Relaxed crystal structures

SrGaS3 (Cmmm), relaxed in r2SCAN:
{"group": "Cmmm", "cell": {"a": 5.339, "b": 21.387, "c": 3.963}, "sites": [["Sr", "4i", 0, 0.0881, 0], ["Ga", "4j", 0, 0.3003, 0.5], ["S", "4h", 0.3007, 0, 0.5], ["S", "4i", 0, 0.3564, 0], ["S", "4j", 0, 0.1962, 0.5]]}

SrGaS3 (P-1), relaxed in r2SCAN:
{"group": "P-1", "cell": {"a": 6.617, "b": 6.103, "c": 5.925, "alpha": 93.05, "beta": 91.82, "gamma": 97.91}, "sites": [["Sr", "2i", 0.7303, 0.2792, 0.5141], ["Ga", "2i", 0.1781, 0.166, 0.9177], ["S", "2i", 0.4291, 0.4056, 0.1262], ["S", "2i", 0.2352, 0.2158, 0.5524], ["S", "2i", 0.148, 0.7951, 0.9891]]}

SrGaS3 (C2), relaxed in r2SCAN:
{"group": "C2", "cell": {"a": 10.29, "b": 6.023, "c": 61.871, "beta": 93.78}, "sites": [["Sr", "2a", 0, 0, 0], ["Sr", "4c", 0.034, 0, 0.0861], ["Sr", "4c", 0.0681, -0.0004, 0.1723], ["Sr", "4c", 0.1025, 0.0035, 0.2584], ["Sr", "4c", 0.1439, -0.0627, 0.3447], ["Sr", "4c", 0.8639, 0.8851, 0.3853], ["Sr", "4c", 0.5728, 0.894, 0.4227], ["Sr", "4c", 0.2864, 0.8887, 0.4615], ["Sr", "2b", 0, 0.8934, 0.5], ["Ga", "4c", 0.2805, -0.0016, 0.0431], ["Ga", "4c", 0.2536, 0.5015, 0.0431], ["Ga", "4c", 0.3146, 0.0014, 0.1292], ["Ga", "4c", 0.2876, 0.4984, 0.1292], ["Ga", "4c", 0.3487, -0.0018, 0.2154], ["Ga", "4c", 0.3218, 0.5015, 0.2153], ["Ga", "4c", 0.3837, -0.002, 0.3023], ["Ga", "4c", 0.3576, 0.4985, 0.3014], ["S", "4c", 0.2781, 0.75, 0.0711], ["S", "4c", 0.2559, 0.75, 0.015], ["S", "4c", 0.1011, 0.2317, 0.0431], ["S", "4c", 0.4329, 0.2682, 0.0431], ["S", "4c", 0.3122, 0.2499, 0.1573], ["S", "4c", 0.29, 0.2499, 0.1012], ["S", "4c", 0.1352, 0.7681, 0.1292], ["S", "4c", 0.467, 0.7316, 0.1292], ["S", "4c", 0.3458, 0.7494, 0.2434], ["S", "4c", 0.3242, 0.75, 0.1873], ["S", "4c", 0.1694, 0.2317, 0.2153], ["S", "4c", 0.5011, 0.2681, 0.2154], ["S", "4c", 0.3715, 0.256, 0.33], ["S", "4c", 0.3615, 0.2449, 0.274], ["S", "4c", 0.2034, 0.7647, 0.3009], ["S", "4c", 0.5363, 0.7292, 0.3015], ["S", "4c", 0.5545, 0.009, 0.3739], ["S", "4c", 0.4354, 0.7659, 0.3577], ["S", "4c", 0.2681, 0.7685, 0.4129], ["S", "4c", 0.165, 0.0146, 0.3944], ["S", "4c", 0.9821, 0.0152, 0.4515], ["S", "4c", 0.8782, 0.7688, 0.4331], ["S", "4c", 0.6952, 0.7685, 0.49], ["S", "4c", 0.5914, 0.0139, 0.4714]]}

SrGaS3 (P21/c), relaxed in r2SCAN:
{"group": "P2_1/c", "cell": {"a": 9.199, "b": 5.952, "c": 10.25, "beta": 123.1}, "sites": [["Sr", "4e", 0.3356, 0.5011, 0.1727], ["Ga", "4e", 0.0035, 0.0885, 0.1417], ["S", "4e", -0.0033, 0.4714, 0.1531], ["S", "4e", 0.2226, 0.0013, 0.1054], ["S", "4e", 0.5055, 0.8217, 0.5039]]}

SrGaS3 (C2), relaxed in r2SCAN:
{"group": "C2", "cell": {"a": 10.034, "b": 6.262, "c": 61.41, "beta": 93.54}, "sites": [["Sr", "2a", 0, 0, 0], ["Sr", "4c", 0.0327, 0.0001, 0.0862], ["Sr", "4c", 0.0653, -0.0002, 0.1724], ["Sr", "4c", 0.0998, 0.0034, 0.2585], ["Sr", "4c", 0.1704, -0.0583, 0.3454], ["Sr", "4c", 0.8813, 0.9053, 0.3856], ["Sr", "4c", 0.5859, 0.9079, 0.4229], ["Sr", "4c", 0.2932, 0.9069, 0.4617], ["Sr", "2b", 0, 0.907, 0.5], ["Ga", "4c", 0.3794, 0.9011, 0.0431], ["Ga", "4c", 0.1532, 0.5989, 0.0431], ["Ga", "4c", 0.4121, 0.099, 0.1293], ["Ga", "4c", 0.1859, 0.4012, 0.1293], ["Ga", "4c", 0.445, 0.901, 0.2155], ["Ga", "4c", 0.2186, 0.5994, 0.2155], ["Ga", "4c", 0.4834, 0.0983, 0.3025], ["Ga", "4c", 0.2531, 0.3987, 0.3018], ["S", "4c", 0.2771, 0.75, 0.0716], ["S", "4c", 0.2556, 0.7501, 0.0146], ["S", "4c", 0.0908, 0.2521, 0.0431], ["S", "4c", 0.4418, 0.2479, 0.0431], ["S", "4c", 0.3097, 0.2501, 0.1578], ["S", "4c", 0.2882, 0.2501, 0.1008], ["S", "4c", 0.1235, 0.748, 0.1293], ["S", "4c", 0.4745, 0.7522, 0.1293], ["S", "4c", 0.3426, 0.7492, 0.244], ["S", "4c", 0.3212, 0.7504, 0.187], ["S", "4c", 0.1566, 0.2524, 0.2155], ["S", "4c", 0.5072, 0.2479, 0.2155], ["S", "4c", 0.3794, 0.265, 0.331], ["S", "4c", 0.3594, 0.2466, 0.274], ["S", "4c", 0.1947, 0.747, 0.3012], ["S", "4c", 0.5438, 0.7522, 0.3011], ["S", "4c", 0.575, 0.0265, 0.3743], ["S", "4c", 0.4645, 0.7771, 0.3583], ["S", "4c", 0.2846, 0.7866, 0.4135], ["S", "4c", 0.182, 0.0246, 0.3946], ["S", "4c", 0.9906, 0.0286, 0.4516], ["S", "4c", 0.889, 0.7858, 0.4333], ["S", "4c", 0.6974, 0.7861, 0.49], ["S", "4c", 0.596, 0.0276, 0.4714]]}

SrGaS3 (P21/c), relaxed in r2SCAN:
{"group": "P2_1/c", "cell": {"a": 6.97, "b": 5.754, "c": 13.274, "beta": 117.72}, "sites": [["Sr", "4e", 0.3829, 0.4274, 0.114], ["Ga", "4e", 0.1258, 0.9818, 0.8288], ["S", "4e", 0.4508, 0.0796, 0.85], ["S", "4e", 0.0049, 0.1428, 0.9518], ["S", "4e", 0.1376, 0.5888, 0.8515]]}

SrGaS3 (C2/c), relaxed in r2SCAN:
{"group": "I2/a", "cell": {"a": 13.652, "b": 5.733, "c": 13.418, "beta": 115.43}, "sites": [["Sr", "8f", 0.1822, 0.5085, 0.1146], ["Ga", "8f", 0.064, 0.9634, 0.8286], ["S", "8f", 0.2314, 0.0197, 0.8486], ["S", "8f", 0.01, 0.1421, 0.9554], ["S", "8f", 0.0608, 0.5676, 0.8477]]}

SrGaS3 (C2), relaxed in r2SCAN:
{"group": "C2", "cell": {"a": 10.241, "b": 5.993, "c": 16.707, "beta": 110.92}, "sites": [["Sr", "2a", 0, 0, 0], ["Sr", "4c", 0.2093, 0.9243, 0.3432], ["Sr", "2b", 0, 0.8762, 0.5], ["Ga", "4c", 0.3657, 0.9908, 0.1743], ["Ga", "4c", 0.3381, 0.4911, 0.1705], ["S", "4c", 0.4065, 0.2491, 0.2844], ["S", "4c", 0.2898, 0.237, 0.0621], ["S", "4c", 0.1819, 0.7572, 0.1686], ["S", "4c", 0.5175, 0.7222, 0.1707], ["S", "4c", 0.674, 0.0016, 0.4593], ["S", "4c", 0.5258, 0.7569, 0.3927]]}

SrGaS3 (Pbca), relaxed in r2SCAN:
{"group": "Pbca", "cell": {"a": 6.204, "b": 11.833, "c": 12.809}, "sites": [["Sr", "8c", 0.2168, 0.244, 0.1194], ["Ga", "8c", 0.2454, 0.0311, 0.3288], ["S", "8c", 0.0785, 0.5668, 0.9622], ["S", "8c", 0.1006, 0.5164, 0.6714], ["S", "8c", 0.2158, 0.2172, 0.3599]]}

SrGaS3 (Pbca), relaxed in r2SCAN+rVV10:
{"group": "Pbca", "cell": {"a": 6.187, "b": 11.761, "c": 12.694}, "sites": [["Sr", "8c", 0.217, 0.2433, 0.1186], ["Ga", "8c", 0.2469, 0.0306, 0.3284], ["S", "8c", 0.0781, 0.5675, 0.962], ["S", "8c", 0.1024, 0.5169, 0.6696], ["S", "8c", 0.2162, 0.2177, 0.3601]]}

SrGaS3 (C2), relaxed in r2SCAN+rVV10:
{"group": "C2", "cell": {"a": 10.202, "b": 6.002, "c": 61.348, "beta": 93.8}, "sites": [["Sr", "2a", 0, 0, 0], ["Sr", "4c", 0.0343, 0, 0.0861], ["Sr", "4c", 0.0687, -0.0004, 0.1722], ["Sr", "4c", 0.1032, 0.0042, 0.2582], ["Sr", "4c", 0.1444, -0.063, 0.3444], ["Sr", "4c", 0.8636, 0.8821, 0.3847], ["Sr", "4c", 0.5728, 0.8921, 0.4224], ["Sr", "4c", 0.2865, 0.8866, 0.4613], ["Sr", "2b", 0, 0.8913, 0.5], ["Ga", "4c", 0.2806, -0.0016, 0.043], ["Ga", "4c", 0.2538, 0.5016, 0.043], ["Ga", "4c", 0.3149, 0.0015, 0.1291], ["Ga", "4c", 0.2881, 0.4983, 0.1291], ["Ga", "4c", 0.3493, -0.0018, 0.2152], ["Ga", "4c", 0.3225, 0.5017, 0.2151], ["Ga", "4c", 0.3843, -0.0021, 0.3022], ["Ga", "4c", 0.3582, 0.4985, 0.3011], ["S", "4c", 0.2785, 0.75, 0.0713], ["S", "4c", 0.2559, 0.75, 0.0147], ["S", "4c", 0.0997, 0.2326, 0.043], ["S", "4c", 0.4347, 0.2674, 0.043], ["S", "4c", 0.3128, 0.2499, 0.1574], ["S", "4c", 0.2902, 0.2499, 0.1008], ["S", "4c", 0.134, 0.7673, 0.1291], ["S", "4c", 0.469, 0.7325, 0.1291], ["S", "4c", 0.3465, 0.7495, 0.2435], ["S", "4c", 0.3247, 0.7502, 0.1868], ["S", "4c", 0.1684, 0.2327, 0.2152], ["S", "4c", 0.5033, 0.2675, 0.2152], ["S", "4c", 0.3709, 0.2566, 0.33], ["S", "4c", 0.3624, 0.2444, 0.2735], ["S", "4c", 0.2024, 0.7638, 0.3006], ["S", "4c", 0.5386, 0.7296, 0.3014], ["S", "4c", 0.5561, 0.0074, 0.3734], ["S", "4c", 0.4341, 0.7652, 0.3572], ["S", "4c", 0.2688, 0.7655, 0.4127], ["S", "4c", 0.1644, 0.0127, 0.3941], ["S", "4c", 0.9827, 0.0132, 0.4513], ["S", "4c", 0.8776, 0.7665, 0.4328], ["S", "4c", 0.6958, 0.7661, 0.49], ["S", "4c", 0.5909, 0.0121, 0.4713]]}
